Relaxed structures from a DFT study of these cases:
- an O vacancy with added H near the interface of amorphous HfO2 on amorphous In3GaZn2O8
- an O vacancy near the interface of amorphous HfO2 on amorphous In3GaZn2O8

They can include metastable forms and reference structures, such as a clean host or a free molecule. Learned potentials proposed many of the starting structures, and made any amorphous part.

A periodic cell (Ga10HHf40In30O159Zn20, charge +3), relaxed in r2SCAN:
260
Lattice="11 0 0 0 11 0 0 0 26.6804" pbc="T T T"
O 4.326 5.731 0.35
In 1.72 9.258 0.287
O 5.07 0 0.531
O 3.465 8.253 0.746
Ga 0.835 4.084 0.759
O 10.507 5.394 0.917
In 9.623 1.832 0.96
Zn 5.046 1.879 1.064
O 0.401 7.783 1.146
O 6.968 5.299 1.442
Zn 6.9 7.396 1.445
O 7.427 9.634 1.487
O 8.851 7.333 1.611
In 9.614 9.388 1.807
O 0.555 2.619 1.919
O 0.698 10.207 1.93
In 1.855 0.956 2.023
O 1.922 5.026 2.039
In 4.846 9.495 1.975
In 3.643 6.489 2.133
Zn 7.21 0.415 2.232
In 8.857 5.254 2.317
O 3.541 2.176 2.383
Ga 0.719 6.449 2.421
O 9.225 0.404 2.489
O 6.361 2.251 2.538
Zn 5.896 4.108 2.471
O 9.101 3.192 2.746
O 5.373 7.597 2.784
O 3.13 10.416 2.961
Zn 2.996 3.773 3.332
O 2.104 7.316 3.329
O 4.566 5 3.504
O 5.806 10.69 3.534
Zn 4.31 0.904 3.749
O 10.502 5.862 3.678
In 1.551 9.238 3.723
Zn 7.732 2.394 3.944
In 10.946 3.427 3.944
O 10.273 9.076 3.908
O 0.68 1.297 4.22
O 7.87 5.615 4.226
In 9.964 0.125 4.51
In 5.769 6.556 4.657
In 9.236 7.358 4.653
O 1.828 3.807 4.882
O 7.279 8.057 4.943
O 8.02 0.667 4.952
In 6.66 9.928 5.305
O 3.536 1.445 5.387
O 7.015 3.068 5.648
O 9.741 3.62 5.625
O 3.855 6.872 5.731
Ga 8.041 4.629 5.822
O 1.861 9.208 5.792
In 1.556 1.439 6.14
In 2.613 5.231 6.205
O 4.739 9.738 6.308
O 6.27 5.46 6.359
O 10.728 0.097 6.508
O 9.868 7.971 6.545
Ga 3.398 8.458 6.496
Ga 4.255 0.47 6.76
Zn 5.447 3.566 6.805
In 7.62 1.424 6.925
Zn 0.295 9.207 6.926
O 7.456 10.351 7.216
O 5.562 1.562 7.409
O 8.761 5.331 7.42
O 0.935 5.542 7.352
O 3.782 4.167 7.514
In 10.502 3.981 7.616
O 2.734 0.485 7.784
O 0.825 2.327 7.929
Ga 9.053 7.089 7.882
O 9.048 2.307 8.096
Zn 6.422 5.992 8.17
O 2.967 8.165 8.322
In 10.327 0.577 8.527
O 6.34 4.049 8.786
O 7.471 7.552 8.758
Zn 1.219 6.527 8.938
O 0.535 9.739 8.862
In 7.018 9.674 9.091
Zn 2.138 2.075 9.331
O 10.285 7.024 9.262
In 2.648 10.056 9.308
Zn 5.392 1.246 9.376
In 4.369 4.397 9.555
O 4.888 10.331 9.617
O 7.255 1.141 9.722
In 8 3.304 9.742
O 9.07 9.974 9.734
O 10.054 4.234 9.776
O 4.014 2.407 9.919
O 5.293 6.371 9.898
O 2.625 5.533 10.058
In 3.556 7.419 10.236
Ga 10.52 8.763 10.232
O 10.394 1.155 10.507
O 1.274 7.723 10.646
O 2.321 0.484 10.738
Ga 9.777 5.893 10.759
In 7.002 7.075 11.042
O 7.984 5.233 11.084
In 8.495 0.506 11.242
O 1.666 2.963 11.15
O 6.616 9.101 11.164
O 9.155 7.616 11.411
In 10.605 2.982 11.518
O 3.493 8.996 11.576
Ga 5.075 10.055 11.593
Zn 0.764 0.36 11.819
O 8.448 2.695 11.803
In 3.586 1.922 11.939
In 1.988 4.83 11.957
O 10.962 9.601 12.03
O 4.111 4.101 12.101
O 10.806 5.142 12.189
O 5.428 0.831 12.256
In 1.601 8.29 12.64
Zn 8.242 4.342 12.784
O 5.996 6.511 12.903
O 10.878 1.529 13.118
Ga 4.513 5.553 13.095
O 8.189 10.718 13.089
O 2.866 6.503 13.179
In 9.346 8.776 13.151
O 2.663 1.02 13.589
O 5.199 9.782 13.653
O 10.973 7.393 13.784
O 1.381 3.979 13.92
Zn 6.056 8.075 14.065
Hf 6.393 0.363 14.2
O 8.992 4.773 14.421
Hf 0.015 5.529 14.392
O 7.928 8.087 14.385
Zn 3.418 10.404 14.371
Zn 9.736 0.805 14.599
O 2.256 8.814 14.617
Hf 1.222 2.046 14.678
H 3.397 4.51 14.928
O 5.313 1.993 15.034
O 4.217 5.051 14.962
O 0.447 0.071 15.408
O 8.071 0.515 15.428
O 10.444 2.616 15.516
Hf 3.067 7.216 15.486
Zn 8.3 6.704 15.594
O 4.948 7.865 15.683
O 1.555 5.897 15.841
Hf 5.829 3.83 15.912
O 5.778 10.731 16.113
O 2.51 2.488 16.21
O 10.05 5.943 16.233
O 6.864 5.482 16.334
O 3.046 10.764 16.298
O 7.499 2.838 16.395
Hf 9.252 3.912 16.465
Hf 1.251 9.838 16.738
Hf 4.338 1.173 16.871
O 7.632 7.895 17.132
Hf 5.832 8.935 17.226
O 2.452 7.954 17.264
Hf 7.829 0.934 17.358
O 4.723 3.407 17.377
O 10.78 8.3 17.375
O 0.126 4.128 17.609
Hf 0.635 6.42 17.681
O 9.509 10.703 17.695
Hf 1.989 3.335 17.947
O 9.268 2.131 18.215
O 8.615 4.717 18.205
O 5.962 1.284 18.302
Hf 7.067 6.063 18.375
O 5.279 7.418 18.441
Hf 9.037 8.818 18.381
O 4.509 9.948 18.501
O 7.23 10.047 18.494
O 1.268 10.722 18.505
O 3.368 1.879 18.648
O 2.19 5.204 18.703
O 0.895 2.16 19.158
Hf 10.471 0.594 19.294
O 5.962 4.827 19.329
Hf 5.265 3.003 19.515
Hf 10.043 3.721 19.471
O 10.68 5.912 19.493
O 8.325 7.213 19.541
Hf 3.631 8.207 19.461
O 1.518 7.756 19.748
O 10.018 9.508 20.019
Hf 5.903 10.726 20.049
Hf 2.501 0.723 20.133
O 6.858 2.452 20.523
O 4.526 1.067 20.732
O 9.812 1.989 20.72
O 8.686 4.54 20.718
Hf 1.537 5.818 20.664
O 3.634 6.589 20.668
O 2.713 9.762 20.76
O 5.062 9.061 20.907
O 0.626 0.217 21.036
O 0.474 4.035 21.04
O 4.293 3.706 21.16
Hf 9.292 6.37 21.187
Hf 0.705 9.1 21.229
O 7.348 10.648 21.367
O 2.295 1.964 21.741
O 0.113 7.007 21.879
Hf 7.515 3.506 22.038
Hf 0.306 2.173 22.128
O 8.039 7.629 22.13
Hf 4.402 5.517 22.253
O 6.413 5.213 22.405
O 2.258 5.658 22.547
Hf 3.905 9.155 22.645
Hf 4.156 2.174 22.694
Hf 8.208 9.547 22.696
O 1.97 8.582 22.839
O 10.224 9.414 22.813
O 4.195 0.057 23.132
O 8.853 5.357 23.086
O 6.201 2.374 23.261
O 8.92 2.62 23.298
O 4.811 7.384 23.282
O 4.032 4.068 23.639
O 0.595 0.696 23.742
O 0.456 3.279 23.834
Hf 7.255 6.598 23.834
Hf 1.355 6.88 23.858
O 7.265 8.66 24.286
O 8.617 10.933 24.274
O 3.221 1.856 24.586
Hf 9.733 4.215 24.573
Hf 7.521 1.711 24.709
Hf 10.509 10.258 24.719
O 6.132 0.198 24.938
O 10.929 5.923 24.914
O 3.754 9.206 24.871
O 5.748 5.8 25.018
O 2.804 6.307 25.063
Hf 4.126 0.13 25.289
Hf 1.179 1.898 25.297
O 0.591 8.511 25.258
O 8.049 3.515 25.51
O 8.408 6.263 25.507
Hf 3.861 4.308 25.616
Hf 4.481 7.381 25.625
Hf 7.275 9.888 26.095
O 10.846 0.566 26.227
O 10.601 3.121 26.205
O 9.288 9.149 26.229
O 5.309 3.135 26.335
O 2.169 3.516 26.306
Zn 6.756 4.685 26.317
Hf 10.032 7.121 26.369
O 2.383 0.314 26.523
O 6.037 8.287 26.579
O 7.915 0.963 26.673

A periodic cell (Ga10HHf40In30O159Zn20, charge +3), relaxed in r2SCAN:
260
Lattice="11 0 0 0 11 0 0 0 26.6804" pbc="T T T"
O 4.322 5.743 0.347
In 1.721 9.263 0.287
O 5.08 0.001 0.526
O 3.464 8.258 0.746
Ga 0.831 4.088 0.757
O 10.505 5.397 0.91
In 9.624 1.831 0.957
Zn 5.05 1.878 1.062
O 0.403 7.784 1.144
O 6.971 5.299 1.434
Zn 6.901 7.394 1.441
O 7.43 9.641 1.489
O 8.851 7.335 1.609
In 9.617 9.388 1.805
O 0.558 2.62 1.915
O 0.699 10.208 1.93
In 1.856 0.957 2.018
O 1.921 5.03 2.035
In 4.85 9.495 1.97
In 3.644 6.493 2.134
Zn 7.212 0.414 2.244
In 8.86 5.254 2.312
O 3.544 2.174 2.381
Ga 0.721 6.452 2.42
O 9.228 0.405 2.485
O 6.364 2.248 2.536
Zn 5.898 4.106 2.458
O 9.104 3.192 2.739
O 5.376 7.598 2.782
O 3.132 10.415 2.953
Zn 2.998 3.775 3.321
O 2.106 7.318 3.33
O 4.57 4.998 3.493
O 5.802 10.687 3.537
Zn 4.307 0.901 3.748
O 10.505 5.861 3.673
In 1.558 9.24 3.727
Zn 7.74 2.393 3.937
In 10.951 3.423 3.939
O 10.277 9.072 3.905
O 0.681 1.291 4.215
O 7.877 5.612 4.22
In 9.965 0.119 4.504
In 9.24 7.355 4.65
In 5.772 6.55 4.65
O 8.021 0.66 4.94
O 1.833 3.804 4.87
O 7.282 8.051 4.943
In 6.657 9.921 5.301
O 3.526 1.417 5.39
O 7.021 3.061 5.638
O 9.746 3.609 5.619
O 3.859 6.859 5.731
Ga 8.048 4.62 5.813
O 1.875 9.202 5.796
In 1.552 1.416 6.137
In 2.615 5.219 6.201
O 6.276 5.445 6.343
O 4.746 9.718 6.323
O 10.733 0.079 6.501
O 9.885 7.954 6.542
Ga 3.403 8.438 6.512
Ga 4.249 0.448 6.766
Zn 5.453 3.554 6.796
In 7.625 1.419 6.912
Zn 0.307 9.192 6.927
O 7.467 10.345 7.205
O 5.565 1.546 7.385
O 8.769 5.314 7.415
O 0.945 5.523 7.362
O 3.784 4.149 7.503
In 10.504 3.967 7.616
O 2.733 0.47 7.8
O 0.822 2.309 7.921
Ga 9.075 7.068 7.879
O 9.055 2.288 8.088
Zn 6.425 5.98 8.148
O 2.972 8.14 8.338
In 10.325 0.559 8.518
O 7.489 7.533 8.737
O 6.347 4.028 8.773
Zn 1.247 6.516 8.944
O 0.542 9.729 8.865
In 7.021 9.645 9.064
Zn 5.403 1.242 9.348
Zn 2.14 2.067 9.31
O 10.305 6.998 9.263
In 2.655 10.032 9.322
In 4.376 4.393 9.541
O 4.885 10.339 9.604
O 7.259 1.146 9.715
In 8.006 3.287 9.743
O 9.075 9.958 9.716
O 10.053 4.202 9.777
O 5.294 6.364 9.835
O 4.013 2.396 9.884
O 2.635 5.516 10.077
Ga 10.524 8.737 10.225
In 3.57 7.396 10.275
O 10.396 1.141 10.503
O 1.295 7.727 10.649
O 2.329 0.457 10.772
Ga 9.773 5.86 10.754
In 6.991 7.045 11.013
O 1.671 2.946 11.14
O 7.974 5.193 11.083
O 6.616 9.083 11.112
In 8.495 0.479 11.218
O 9.136 7.581 11.389
In 10.619 2.958 11.545
O 3.512 8.997 11.586
Ga 5.094 10.043 11.567
Zn 0.731 0.303 11.774
O 8.47 2.653 11.819
In 3.584 1.91 11.887
In 2.004 4.803 11.982
O 10.937 9.558 12.022
O 4.125 4.063 12.122
O 10.801 5.122 12.182
O 5.453 0.822 12.253
In 1.588 8.244 12.661
Zn 8.234 4.307 12.784
O 5.912 6.559 12.8
O 8.127 10.631 13.029
O 10.949 1.457 13.132
In 9.322 8.72 13.137
Ga 4.518 5.488 13.176
O 2.84 6.458 13.171
O 2.887 1.149 13.718
O 5.251 9.767 13.663
O 10.937 7.372 13.785
O 1.313 3.945 13.907
Hf 6.465 0.303 14.126
Zn 6.029 8.002 14.073
O 8.968 4.738 14.423
Hf 10.986 5.505 14.402
O 7.906 8.057 14.387
Zn 3.438 10.337 14.367
H 4.279 1.975 14.466
O 2.314 8.734 14.598
Zn 9.835 0.772 14.678
Hf 1.245 2.066 14.691
O 5.139 2.041 14.961
O 4.394 5.266 15.007
O 0.531 0.028 15.405
O 8.127 0.504 15.365
O 10.453 2.603 15.533
Hf 3.137 7.073 15.455
Zn 8.307 6.723 15.634
O 4.94 7.976 15.706
O 1.515 5.891 15.832
Hf 5.691 3.99 15.961
O 5.878 10.861 16.149
O 10.015 5.917 16.239
O 2.506 2.354 16.273
O 7.376 2.834 16.282
O 3.117 10.657 16.292
O 6.87 5.508 16.416
Hf 9.179 3.869 16.461
Hf 1.304 9.771 16.742
Hf 4.282 1.085 17.017
O 7.623 7.936 17.142
Hf 5.83 8.987 17.229
Hf 7.775 0.936 17.297
O 2.471 7.885 17.263
O 4.618 3.466 17.433
O 10.779 8.3 17.366
O 0.13 4.13 17.601
Hf 0.634 6.411 17.663
O 9.486 10.729 17.662
Hf 1.999 3.343 17.941
O 9.221 2.167 18.142
O 8.6 4.721 18.201
O 5.96 1.342 18.342
Hf 7.076 6.101 18.415
Hf 9.043 8.85 18.369
O 5.29 7.499 18.469
O 4.491 10.071 18.474
O 7.228 10.093 18.513
O 1.28 10.714 18.486
O 3.355 1.886 18.712
O 2.182 5.214 18.715
O 0.888 2.171 19.143
Hf 10.468 0.613 19.252
Hf 10.034 3.737 19.447
O 5.946 4.879 19.356
Hf 5.246 3.051 19.534
O 10.675 5.915 19.494
O 8.35 7.247 19.547
Hf 3.609 8.24 19.455
O 1.501 7.777 19.756
O 10.017 9.547 20.001
Hf 5.919 10.79 20.073
Hf 2.482 0.737 20.176
O 6.834 2.486 20.546
O 9.79 1.997 20.67
O 8.672 4.555 20.706
Hf 1.526 5.829 20.655
O 3.628 6.639 20.665
O 4.516 1.098 20.77
O 2.7 9.776 20.768
O 5.053 9.117 20.887
O 0.603 0.237 21.026
O 0.449 4.043 21.044
O 4.251 3.737 21.163
Hf 9.295 6.374 21.189
Hf 0.69 9.115 21.228
O 7.345 10.685 21.403
O 2.268 1.979 21.771
O 0.108 7.02 21.882
Hf 7.518 3.531 22.049
Hf 0.262 2.187 22.123
O 8.036 7.632 22.132
Hf 4.392 5.543 22.25
O 6.402 5.227 22.409
O 2.255 5.674 22.538
Hf 3.9 9.171 22.639
Hf 4.146 2.197 22.701
Hf 8.203 9.55 22.703
O 1.963 8.6 22.84
O 10.218 9.419 22.811
O 4.179 0.071 23.139
O 8.845 5.354 23.082
O 6.2 2.391 23.267
O 8.945 2.616 23.276
O 4.81 7.404 23.274
O 4.034 4.092 23.642
O 0.582 0.705 23.739
O 0.458 3.29 23.832
Hf 7.253 6.604 23.836
Hf 1.354 6.895 23.853
O 7.261 8.665 24.292
O 8.619 10.934 24.277
O 3.224 1.874 24.595
Hf 9.74 4.223 24.571
Hf 7.527 1.71 24.697
Hf 10.511 10.264 24.719
O 6.132 0.206 24.932
O 10.928 5.933 24.907
O 3.752 9.216 24.871
O 5.748 5.817 25.02
O 2.804 6.319 25.057
Hf 4.125 0.139 25.288
Hf 1.177 1.907 25.289
O 0.59 8.517 25.258
O 8.041 3.523 25.48
O 8.41 6.268 25.504
Hf 3.854 4.319 25.618
Hf 4.479 7.393 25.626
Hf 7.272 9.898 26.099
O 10.851 0.569 26.227
O 10.594 3.123 26.202
O 9.286 9.155 26.23
O 5.302 3.153 26.349
O 2.161 3.527 26.301
Zn 6.755 4.685 26.309
Hf 10.032 7.127 26.367
O 2.385 0.319 26.523
O 6.033 8.298 26.587
O 7.915 0.974 26.664

A periodic cell (Ga10HHf40In30O159Zn20, charge +3), relaxed in r2SCAN:
260
Lattice="11 0 0 0 11 0 0 0 26.6804" pbc="T T T"
O 4.327 5.735 0.347
In 1.719 9.263 0.285
O 5.073 10.999 0.524
O 3.463 8.257 0.744
Ga 0.834 4.089 0.752
O 10.508 5.399 0.914
In 9.622 1.836 0.955
Zn 5.054 1.878 1.058
O 0.398 7.79 1.145
O 6.969 5.3 1.439
Zn 6.902 7.398 1.439
O 7.426 9.639 1.487
O 8.852 7.338 1.616
In 9.62 9.391 1.805
O 0.558 2.623 1.913
O 0.704 10.212 1.93
In 1.858 0.961 2.023
O 1.923 5.03 2.033
In 4.85 9.497 1.973
In 3.646 6.492 2.132
Zn 7.216 0.414 2.242
In 8.86 5.256 2.315
O 3.547 2.178 2.378
Ga 0.721 6.454 2.416
O 9.232 0.407 2.482
O 6.364 2.251 2.535
Zn 5.898 4.108 2.465
O 9.107 3.195 2.742
O 5.377 7.6 2.779
O 3.136 10.421 2.959
Zn 3 3.776 3.323
O 2.107 7.318 3.326
O 4.57 5.002 3.499
O 5.808 10.691 3.537
Zn 4.315 0.908 3.747
O 10.509 5.863 3.674
In 1.562 9.241 3.726
Zn 7.74 2.398 3.937
In 10.955 3.432 3.939
O 10.283 9.081 3.905
O 0.694 1.302 4.215
O 7.88 5.618 4.222
In 9.976 0.131 4.504
In 5.779 6.558 4.649
In 9.245 7.363 4.648
O 8.03 0.669 4.939
O 1.837 3.809 4.876
O 7.288 8.059 4.937
In 6.667 9.928 5.304
O 3.548 1.442 5.39
O 7.029 3.07 5.641
O 9.755 3.622 5.624
O 3.868 6.873 5.729
Ga 8.056 4.632 5.817
O 1.882 9.208 5.794
In 1.569 1.443 6.14
In 2.625 5.232 6.196
O 6.284 5.457 6.346
O 4.754 9.735 6.321
O 10.745 0.103 6.501
O 9.888 7.976 6.536
Ga 3.413 8.453 6.511
Ga 4.268 0.469 6.765
Zn 5.464 3.565 6.802
In 7.636 1.428 6.912
Zn 0.312 9.213 6.921
O 7.479 10.356 7.205
O 5.579 1.56 7.408
O 8.779 5.338 7.412
O 0.964 5.535 7.368
O 3.791 4.16 7.501
In 10.518 3.984 7.616
O 2.75 0.487 7.792
O 0.841 2.328 7.934
Ga 9.082 7.094 7.879
O 9.06 2.305 8.09
Zn 6.436 6.007 8.145
O 2.985 8.151 8.337
In 10.343 0.582 8.521
O 7.497 7.566 8.743
O 6.355 4.048 8.774
Zn 1.268 6.528 8.95
O 0.561 9.749 8.854
In 7.045 9.694 9.083
O 10.328 7.023 9.249
Zn 2.157 2.069 9.337
In 2.672 10.047 9.312
Zn 5.404 1.257 9.377
In 4.379 4.413 9.532
O 4.901 10.34 9.624
O 7.269 1.133 9.726
In 8.009 3.298 9.735
O 9.102 9.985 9.723
O 10.056 4.228 9.77
O 5.303 6.388 9.822
O 4.029 2.426 9.925
O 2.648 5.528 10.109
Ga 10.553 8.765 10.216
In 3.581 7.416 10.279
O 10.412 1.169 10.501
O 1.311 7.75 10.649
O 2.349 0.48 10.745
Ga 9.791 5.891 10.738
In 6.994 7.092 10.999
O 7.979 5.242 11.068
In 8.517 0.501 11.243
O 1.677 2.943 11.177
O 6.668 9.143 11.157
O 9.155 7.61 11.36
In 10.618 2.99 11.53
O 3.535 8.991 11.616
Ga 5.108 10.067 11.596
Zn 0.765 0.346 11.78
O 8.466 2.695 11.802
In 3.615 1.929 11.947
In 2.006 4.796 12.015
O 10.969 9.589 12.024
O 4.11 4.075 12.182
O 10.822 5.161 12.168
O 5.461 0.859 12.253
In 1.599 8.264 12.668
Zn 8.234 4.37 12.752
O 5.871 6.618 12.767
O 10.848 1.473 13.129
In 9.331 8.726 13.102
O 8.259 10.714 13.11
Ga 4.52 5.517 13.2
O 2.808 6.45 13.232
O 2.692 0.979 13.594
O 5.242 9.826 13.654
O 10.932 7.395 13.783
O 1.21 3.875 13.931
Zn 6.011 8.066 14.046
Hf 6.375 0.431 14.221
O 7.893 8.058 14.327
O 9.046 4.656 14.391
Hf 10.994 5.527 14.41
Zn 3.451 10.311 14.382
Zn 9.723 0.493 14.515
Hf 1.255 1.928 14.635
H 9.883 2.878 14.595
O 2.287 8.736 14.636
O 5.26 2.058 15.04
O 4.444 5.317 15.036
O 0.44 0.023 15.399
O 8.054 0.543 15.419
O 10.249 2.572 15.442
Hf 3.132 7.067 15.467
Zn 8.315 6.815 15.632
O 4.924 7.998 15.687
Hf 5.695 3.925 15.899
O 1.506 5.886 15.852
O 5.769 10.804 16.127
O 2.421 2.399 16.218
O 9.991 5.974 16.237
O 3.058 10.745 16.283
O 7.396 2.852 16.419
O 7.053 5.405 16.372
Hf 9.067 4.009 16.567
Hf 1.304 9.771 16.732
Hf 4.296 1.214 16.86
O 7.595 7.944 17.134
Hf 5.791 8.995 17.231
Hf 7.783 0.979 17.346
O 2.45 7.898 17.268
O 4.588 3.471 17.373
O 10.762 8.316 17.38
O 0.082 4.11 17.558
Hf 0.625 6.435 17.679
O 9.468 10.733 17.688
Hf 1.969 3.35 17.912
O 9.243 2.176 18.183
O 5.908 1.322 18.295
O 8.602 4.755 18.312
Hf 7.031 6.121 18.385
O 5.268 7.434 18.43
Hf 9.018 8.856 18.382
O 4.47 9.962 18.516
O 7.201 10.088 18.508
O 1.266 10.705 18.479
O 3.338 1.893 18.651
O 2.156 5.212 18.699
O 0.876 2.17 19.127
Hf 10.466 0.604 19.264
O 5.94 4.841 19.292
Hf 5.225 3.023 19.5
Hf 10.066 3.719 19.482
O 10.675 5.901 19.5
O 8.315 7.234 19.54
Hf 3.602 8.206 19.453
O 1.495 7.76 19.749
O 10.003 9.528 20.011
Hf 2.491 0.72 20.123
Hf 5.885 10.742 20.061
O 6.829 2.473 20.506
O 4.505 1.081 20.732
O 9.808 1.978 20.699
Hf 1.526 5.816 20.664
O 3.621 6.592 20.662
O 8.725 4.519 20.769
O 2.7 9.759 20.758
O 5.053 9.068 20.906
O 0.618 0.219 21.014
O 0.492 4.018 21.041
O 4.274 3.72 21.157
Hf 9.279 6.374 21.191
Hf 0.69 9.105 21.228
O 7.323 10.671 21.385
O 2.281 1.955 21.737
O 0.098 7.007 21.878
Hf 7.488 3.506 22.03
Hf 0.294 2.16 22.125
O 8.023 7.639 22.125
Hf 4.39 5.527 22.258
O 6.404 5.224 22.39
O 2.249 5.667 22.548
Hf 3.893 9.159 22.64
Hf 4.14 2.178 22.688
Hf 8.195 9.556 22.696
O 1.956 8.586 22.836
O 10.213 9.42 22.808
O 4.188 0.059 23.127
O 8.845 5.387 23.107
O 6.186 2.375 23.259
O 8.909 2.625 23.283
O 4.8 7.392 23.28
O 4.023 4.073 23.637
O 0.59 0.693 23.737
O 0.448 3.274 23.826
Hf 7.248 6.609 23.836
Hf 1.345 6.886 23.861
O 7.258 8.67 24.286
O 8.613 10.941 24.272
O 3.214 1.857 24.58
Hf 9.73 4.212 24.561
Hf 7.513 1.716 24.704
Hf 10.502 10.259 24.718
O 6.127 0.203 24.933
O 10.918 5.925 24.913
O 3.744 9.21 24.869
O 5.738 5.801 25.009
O 2.797 6.313 25.065
Hf 4.122 0.133 25.284
Hf 1.176 1.9 25.294
O 0.584 8.514 25.256
O 8.045 3.523 25.5
O 8.386 6.286 25.523
Hf 3.861 4.312 25.615
Hf 4.475 7.387 25.625
Hf 7.269 9.896 26.097
O 10.844 0.568 26.223
O 10.598 3.126 26.2
O 9.283 9.156 26.229
O 5.309 3.138 26.331
O 2.167 3.519 26.298
Zn 6.758 4.697 26.311
Hf 10.024 7.124 26.369
O 2.382 0.32 26.521
O 6.033 8.291 26.577
O 7.912 0.971 26.667
